Relaxed structures from a DFT study of atomic Br adsorbed on Si-terminated NbSi2(10-12)

They can include metastable forms and reference structures, such as a clean host or a free molecule. Learned potentials proposed many of the starting structures, and made any amorphous part.

A slab (BrNb27Si60), relaxed in rev-vdW-DF2 with the first 45 atoms held:
88
Lattice="14.3393 0 0 -4.658 10.7008 0 0 0 22.5" pbc="T T F"
Si 10.837 1.617 6
Si 6.56 2.243 6.037
Si -0.275 5.184 6
Si 9.787 5.81 6.037
Si 2.952 8.751 6
Si -1.325 9.377 6.037
Si 13.782 0.504 6.487
Si 2.67 4.071 6.487
Si 5.897 7.638 6.487
Nb 8.364 0.541 6.881
Si 4.105 1.081 6.863
Nb 11.592 4.108 6.881
Si 7.332 4.648 6.863
Nb 0.479 7.674 6.881
Si 10.559 8.215 6.863
Nb 0.284 2.986 7.313
Nb 3.511 6.553 7.313
Nb 6.738 10.12 7.313
Nb 1.702 0.082 7.744
Nb 4.929 3.648 7.744
Nb 8.156 7.215 7.744
Si 9.119 3.031 7.763
Si -1.993 6.598 7.763
Si 1.234 10.165 7.763
Si 12.238 1.901 8.138
Si 1.126 5.468 8.138
Si 4.353 9.035 8.138
Si 6.803 2.023 8.588
Si 2.526 2.649 8.626
Si 10.03 5.59 8.588
Si 5.753 6.216 8.626
Si -1.082 9.157 8.588
Si 8.981 9.783 8.626
Si 9.748 0.911 9.076
Si -1.364 4.478 9.076
Si 1.863 8.045 9.076
Nb 4.331 0.947 9.47
Si 0.071 1.487 9.451
Nb 7.558 4.514 9.47
Si 3.298 5.054 9.451
Nb 10.785 8.081 9.47
Si 6.525 8.621 9.451
Nb 10.589 3.393 9.901
Nb -0.523 6.96 9.901
Nb 2.704 10.526 9.901
Nb 12.005 0.495 10.305
Si 5.086 3.423 10.333
Nb 0.894 4.062 10.309
Si 8.329 7.003 10.325
Nb 4.125 7.631 10.302
Si -2.799 10.562 10.318
Si 8.223 2.303 10.705
Si 11.455 5.867 10.71
Si 0.337 9.437 10.707
Si 2.725 2.428 11.236
Si 12.839 3.075 11.182
Si 1.718 6.643 11.184
Si 4.942 10.206 11.171
Si 5.92 5.979 11.28
Si 9.184 9.568 11.25
Si 5.711 1.335 11.702
Si -2.167 8.47 11.705
Si 8.931 4.863 11.754
Nb 0.313 1.383 12.033
Nb 3.518 4.952 12.031
Nb 6.749 8.547 12.018
Si 10.493 1.879 12.176
Si -0.64 5.467 12.213
Si 2.566 9.037 12.215
Nb 3.361 0.209 12.4
Nb 6.587 3.753 12.441
Nb 9.843 7.341 12.401
Si 12.281 0.231 12.948
Nb 7.968 0.881 12.858
Si 1.159 3.796 12.948
Nb 11.203 4.452 12.87
Si 4.344 7.377 12.933
Nb 0.084 8.028 12.866
Si 7.498 6.348 13.12
Si 4.158 2.639 13.206
Si -3.687 9.773 13.208
Si 12.825 2.601 13.581
Si 9.007 3.182 13.598
Si 1.683 6.163 13.581
Si -2.18 6.864 13.595
Si 4.94 9.75 13.576
Si 1.036 10.441 13.604
Br 6.655 5.077 14.943

A slab (BrNb27Si60), relaxed in rev-vdW-DF2 with the first 45 atoms held:
88
Lattice="14.3393 0 0 -4.658 10.7008 0 0 0 22.5" pbc="T T F"
Si 10.837 1.617 6
Si 6.56 2.243 6.037
Si -0.275 5.184 6
Si 9.787 5.81 6.037
Si 2.952 8.751 6
Si -1.325 9.377 6.037
Si 13.782 0.504 6.487
Si 2.67 4.071 6.487
Si 5.897 7.638 6.487
Nb 8.364 0.541 6.881
Si 4.105 1.081 6.863
Nb 11.592 4.108 6.881
Si 7.332 4.648 6.863
Nb 0.479 7.674 6.881
Si 10.559 8.215 6.863
Nb 0.284 2.986 7.313
Nb 3.511 6.553 7.313
Nb 6.738 10.12 7.313
Nb 1.702 0.082 7.744
Nb 4.929 3.648 7.744
Nb 8.156 7.215 7.744
Si 9.119 3.031 7.763
Si -1.993 6.598 7.763
Si 1.234 10.165 7.763
Si 12.238 1.901 8.138
Si 1.126 5.468 8.138
Si 4.353 9.035 8.138
Si 6.803 2.023 8.588
Si 2.526 2.649 8.626
Si 10.03 5.59 8.588
Si 5.753 6.216 8.626
Si -1.082 9.157 8.588
Si 8.981 9.783 8.626
Si 9.748 0.911 9.076
Si -1.364 4.478 9.076
Si 1.863 8.045 9.076
Nb 4.331 0.947 9.47
Si 0.071 1.487 9.451
Nb 7.558 4.514 9.47
Si 3.298 5.054 9.451
Nb 10.785 8.081 9.47
Si 6.525 8.621 9.451
Nb 10.589 3.393 9.901
Nb -0.523 6.96 9.901
Nb 2.704 10.526 9.901
Nb 12.003 0.491 10.309
Si 5.086 3.426 10.316
Nb 0.895 4.062 10.316
Si 8.304 6.987 10.317
Nb 4.119 7.626 10.307
Si -2.802 10.562 10.316
Si 8.217 2.305 10.71
Si 11.45 5.861 10.713
Si 0.332 9.446 10.72
Si 12.837 3.061 11.19
Si 1.725 6.629 11.158
Si 9.182 9.568 11.229
Si 4.951 10.194 11.175
Si 2.723 2.434 11.257
Si 5.953 5.998 11.254
Si 5.709 1.331 11.694
Si 8.926 4.891 11.712
Si -2.164 8.47 11.717
Nb 0.312 1.38 12.034
Nb 3.542 4.944 12.029
Nb 6.766 8.512 12.035
Si 10.454 1.881 12.209
Si -0.637 5.466 12.223
Si 2.561 9.028 12.193
Nb 3.35 0.211 12.398
Nb 6.576 3.769 12.405
Nb 9.779 7.352 12.406
Nb 11.177 4.4 12.847
Si 12.28 0.198 12.95
Nb 7.957 0.873 12.857
Si 4.384 7.364 12.939
Nb 0.097 8.02 12.895
Si 1.163 3.784 12.961
Si 4.211 2.633 13.202
Si 7.426 6.202 13.208
Si -3.742 9.793 13.208
Si 1.77 6.186 13.539
Si -2.305 6.742 13.523
Si 12.765 2.538 13.582
Si 8.905 3.282 13.598
Si 4.935 9.744 13.573
Si 1.027 10.472 13.6
Br -1.174 7.753 15.342

A slab (BrNb27Si60), relaxed in rev-vdW-DF2 with the first 45 atoms held:
88
Lattice="14.3393 0 0 -4.658 10.7008 0 0 0 22.5" pbc="T T F"
Si 10.837 1.617 6
Si 6.56 2.243 6.037
Si -0.275 5.184 6
Si 9.787 5.81 6.037
Si 2.952 8.751 6
Si -1.325 9.377 6.037
Si 13.782 0.504 6.487
Si 2.67 4.071 6.487
Si 5.897 7.638 6.487
Nb 8.364 0.541 6.881
Si 4.105 1.081 6.863
Nb 11.592 4.108 6.881
Si 7.332 4.648 6.863
Nb 0.479 7.674 6.881
Si 10.559 8.215 6.863
Nb 0.284 2.986 7.313
Nb 3.511 6.553 7.313
Nb 6.738 10.12 7.313
Nb 1.702 0.082 7.744
Nb 4.929 3.648 7.744
Nb 8.156 7.215 7.744
Si 9.119 3.031 7.763
Si -1.993 6.598 7.763
Si 1.234 10.165 7.763
Si 12.238 1.901 8.138
Si 1.126 5.468 8.138
Si 4.353 9.035 8.138
Si 6.803 2.023 8.588
Si 2.526 2.649 8.626
Si 10.03 5.59 8.588
Si 5.753 6.216 8.626
Si -1.082 9.157 8.588
Si 8.981 9.783 8.626
Si 9.748 0.911 9.076
Si -1.364 4.478 9.076
Si 1.863 8.045 9.076
Nb 4.331 0.947 9.47
Si 0.071 1.487 9.451
Nb 7.558 4.514 9.47
Si 3.298 5.054 9.451
Nb 10.785 8.081 9.47
Si 6.525 8.621 9.451
Nb 10.589 3.393 9.901
Nb -0.523 6.96 9.901
Nb 2.704 10.526 9.901
Nb 12.003 0.499 10.303
Si 5.083 3.431 10.322
Nb 0.895 4.056 10.312
Si 8.306 6.986 10.322
Nb 4.119 7.627 10.311
Si -2.777 10.571 10.339
Si 8.216 2.309 10.702
Si 11.445 5.872 10.713
Si 0.334 9.43 10.744
Si 12.835 3.064 11.178
Si 1.727 6.626 11.176
Si 9.154 9.55 11.196
Si 4.955 10.2 11.168
Si 2.738 2.415 11.255
Si 5.953 5.998 11.257
Si 5.703 1.336 11.701
Si 8.924 4.893 11.713
Si -2.184 8.461 11.668
Nb 0.299 1.383 12.033
Nb 3.534 4.946 12.043
Nb 6.76 8.515 12.036
Si 10.463 1.892 12.204
Si -0.607 5.431 12.204
Si 2.599 9.009 12.189
Nb 6.579 3.77 12.412
Nb 9.798 7.343 12.409
Nb 3.355 0.179 12.505
Si 12.276 0.214 12.935
Nb 7.991 0.901 12.852
Nb 11.181 4.417 12.859
Si 4.395 7.375 12.949
Nb 0.047 8.058 12.926
Si 1.189 3.775 12.957
Si 4.193 2.65 13.224
Si 7.423 6.203 13.216
Si -3.789 9.796 13.167
Si -2.219 6.749 13.492
Si 12.792 2.574 13.576
Si 8.917 3.299 13.607
Si 1.71 6.205 13.577
Si 4.977 9.782 13.569
Si 1.158 10.447 13.567
Br -1.357 9.444 14.926

A slab (BrNb27Si60), relaxed in rev-vdW-DF2 with the first 45 atoms held:
88
Lattice="14.3393 0 0 -4.658 10.7008 0 0 0 22.5" pbc="T T F"
Si 10.837 1.617 6
Si 6.56 2.243 6.037
Si -0.275 5.184 6
Si 9.787 5.81 6.037
Si 2.952 8.751 6
Si -1.325 9.377 6.037
Si 13.782 0.504 6.487
Si 2.67 4.071 6.487
Si 5.897 7.638 6.487
Nb 8.364 0.541 6.881
Si 4.105 1.081 6.863
Nb 11.592 4.108 6.881
Si 7.332 4.648 6.863
Nb 0.479 7.674 6.881
Si 10.559 8.215 6.863
Nb 0.284 2.986 7.313
Nb 3.511 6.553 7.313
Nb 6.738 10.12 7.313
Nb 1.702 0.082 7.744
Nb 4.929 3.648 7.744
Nb 8.156 7.215 7.744
Si 9.119 3.031 7.763
Si -1.993 6.598 7.763
Si 1.234 10.165 7.763
Si 12.238 1.901 8.138
Si 1.126 5.468 8.138
Si 4.353 9.035 8.138
Si 6.803 2.023 8.588
Si 2.526 2.649 8.626
Si 10.03 5.59 8.588
Si 5.753 6.216 8.626
Si -1.082 9.157 8.588
Si 8.981 9.783 8.626
Si 9.748 0.911 9.076
Si -1.364 4.478 9.076
Si 1.863 8.045 9.076
Nb 4.331 0.947 9.47
Si 0.071 1.487 9.451
Nb 7.558 4.514 9.47
Si 3.298 5.054 9.451
Nb 10.785 8.081 9.47
Si 6.525 8.621 9.451
Nb 10.589 3.393 9.901
Nb -0.523 6.96 9.901
Nb 2.704 10.526 9.901
Nb 12.001 0.497 10.305
Si 5.087 3.425 10.327
Nb 0.901 4.066 10.308
Si 8.301 6.987 10.313
Nb 4.121 7.63 10.308
Si -2.788 10.571 10.341
Si 8.23 2.297 10.71
Si 11.449 5.857 10.699
Si 0.35 9.425 10.702
Si 2.748 2.431 11.206
Si 12.843 3.023 11.155
Si 1.714 6.629 11.165
Si 9.137 9.541 11.222
Si 4.95 10.205 11.177
Si 5.947 5.995 11.259
Si 5.728 1.281 11.689
Si 8.937 4.881 11.693
Si -2.157 8.438 11.681
Nb 3.513 4.961 12.043
Nb 6.747 8.508 12.038
Nb 0.334 1.384 12.122
Si 10.467 1.899 12.227
Si -0.695 5.515 12.2
Si 2.579 9.047 12.229
Nb 6.608 3.765 12.402
Nb 9.804 7.301 12.387
Nb 3.327 0.22 12.462
Si 12.286 0.284 12.937
Nb 7.959 0.891 12.872
Si 1.066 3.993 12.926
Nb 11.187 4.465 12.862
Si 4.38 7.404 12.938
Nb 0.071 8.046 12.867
Si 4.302 2.699 13.108
Si -3.735 9.642 13.145
Si 7.433 6.191 13.21
Si 13.014 2.853 13.582
Si 8.931 3.298 13.61
Si 1.84 6.356 13.589
Si -2.208 6.883 13.623
Si 4.988 9.808 13.582
Si 1.035 10.441 13.626
Br 1.862 1.332 14.512

A slab (BrNb27Si60), relaxed in rev-vdW-DF2 with the first 45 atoms held:
88
Lattice="14.3393 0 0 -4.658 10.7008 0 0 0 22.5" pbc="T T F"
Si 10.837 1.617 6
Si 6.56 2.243 6.037
Si -0.275 5.184 6
Si 9.787 5.81 6.037
Si 2.952 8.751 6
Si -1.325 9.377 6.037
Si 13.782 0.504 6.487
Si 2.67 4.071 6.487
Si 5.897 7.638 6.487
Nb 8.364 0.541 6.881
Si 4.105 1.081 6.863
Nb 11.592 4.108 6.881
Si 7.332 4.648 6.863
Nb 0.479 7.674 6.881
Si 10.559 8.215 6.863
Nb 0.284 2.986 7.313
Nb 3.511 6.553 7.313
Nb 6.738 10.12 7.313
Nb 1.702 0.082 7.744
Nb 4.929 3.648 7.744
Nb 8.156 7.215 7.744
Si 9.119 3.031 7.763
Si -1.993 6.598 7.763
Si 1.234 10.165 7.763
Si 12.238 1.901 8.138
Si 1.126 5.468 8.138
Si 4.353 9.035 8.138
Si 6.803 2.023 8.588
Si 2.526 2.649 8.626
Si 10.03 5.59 8.588
Si 5.753 6.216 8.626
Si -1.082 9.157 8.588
Si 8.981 9.783 8.626
Si 9.748 0.911 9.076
Si -1.364 4.478 9.076
Si 1.863 8.045 9.076
Nb 4.331 0.947 9.47
Si 0.071 1.487 9.451
Nb 7.558 4.514 9.47
Si 3.298 5.054 9.451
Nb 10.785 8.081 9.47
Si 6.525 8.621 9.451
Nb 10.589 3.393 9.901
Nb -0.523 6.96 9.901
Nb 2.704 10.526 9.901
Nb 12.002 0.495 10.307
Si 5.093 3.424 10.323
Si 8.301 6.986 10.322
Nb 4.122 7.629 10.308
Si -2.813 10.55 10.321
Nb 0.903 4.071 10.38
Si 8.217 2.304 10.714
Si 11.418 5.876 10.713
Si 0.331 9.444 10.715
Si 2.79 2.398 11.14
Si 12.853 3.088 11.217
Si 5.964 5.997 11.249
Si 1.758 6.716 11.204
Si 9.176 9.559 11.24
Si 4.951 10.199 11.175
Si 5.714 1.324 11.69
Si 8.921 4.891 11.717
Si -2.193 8.464 11.713
Nb 0.301 1.36 12.039
Nb 3.547 4.941 12.027
Nb 6.763 8.514 12.032
Si 10.456 1.897 12.205
Si -0.762 5.468 12.158
Si 2.574 9.038 12.194
Nb 3.342 0.209 12.404
Nb 6.571 3.768 12.417
Nb 9.788 7.34 12.405
Si 12.261 0.195 12.946
Nb 7.961 0.879 12.87
Nb 11.169 4.444 12.876
Si 4.426 7.325 12.947
Nb 0.056 8.036 12.889
Si 1.572 3.371 13.1
Si 4.161 2.635 13.234
Si 7.411 6.195 13.226
Si -3.709 9.754 13.21
Si 1.358 5.684 13.334
Si 12.716 2.522 13.591
Si 8.897 3.286 13.605
Si -2.253 6.87 13.593
Si 4.943 9.739 13.564
Si 1.018 10.453 13.587
Br 1.211 7.133 15.265
